Relaxed structures from a DFT study of gaseous AlCl2(SMe); name: dichloro(methanethiolato)aluminium

They can include metastable forms and fragments. An ion may have rearranged or come apart. Learned potentials proposed many of the starting structures.

The neutral form of AlCl2(SMe) (1 Al, 1 C, 2 Cl, 3 H and 1 S atoms, singlet), relaxed in ωB97X-D3(BJ):
8
pbc="F F F"
Al -1.185 0.822 -0.801
Cl -2.935 1.128 -1.873
Cl 0.004 2.448 -0.28
C 0.947 -0.84 0.66
S -0.613 -1.162 -0.233
H 1.691 -0.396 0.002
H 0.782 -0.192 1.518
H 1.309 -1.808 1.007

The cation of AlCl2(SMe) (1 Al, 1 C, 2 Cl, 3 H and 1 S atoms, charge +1, doublet), relaxed in ωB97X-D3(BJ):
8
pbc="F F F"
Al -1.201 1.051 -0.851
Cl -2.942 1.024 -1.886
Cl 0.157 2.424 -0.21
C 0.922 -0.893 0.663
S -0.606 -1.116 -0.221
H 1.644 -0.402 0.002
H 0.745 -0.222 1.51
H 1.28 -1.865 0.993

The anion of AlCl2(SMe) (1 Al, 1 C, 2 Cl, 3 H and 1 S atoms, charge -1, doublet), relaxed in ωB97X-D3(BJ):
8
pbc="F F F"
Al -0.082 0.42 -1.66
Cl 1.212 0.131 -3.405
Cl -1.591 -1.188 -1.596
C -0.01 0.125 1.426
S 1.267 0.167 0.132
H -0.698 -0.705 1.262
H -0.581 1.056 1.449
H 0.482 -0.006 2.392
